Relaxed surfaces of HfN4Ge2 (P-3m1)

Miller indices refer to the conventional cell with roughly a = 3.1 Å, c = 10.1 Å. A slab's termination, or an adsorbate's site, needn't be the most stable one. Unless it was free, the lattice is the bulk crystal's, which may come from another functional.

A (0001) slab (4 Ge, 2 Hf and 8 N atoms), relaxed in r2SCAN+rVV10:
14
Lattice="3.1413 0 0 -1.5707 2.7205 0 0 0 31.8393" pbc="T T F"
N 0 1.814 7.489
Ge 1.571 0.907 8.037
N 1.571 0.907 9.894
Hf 0 0 11.058
N 0 1.814 12.223
Ge 0 1.814 14.079
N 1.571 0.907 14.616
N 0 1.814 17.224
Ge 1.571 0.907 17.76
N 1.571 0.907 19.617
Hf 0 0 20.781
N 0 1.814 21.945
Ge 0 1.814 23.802
N 1.571 0.907 24.35
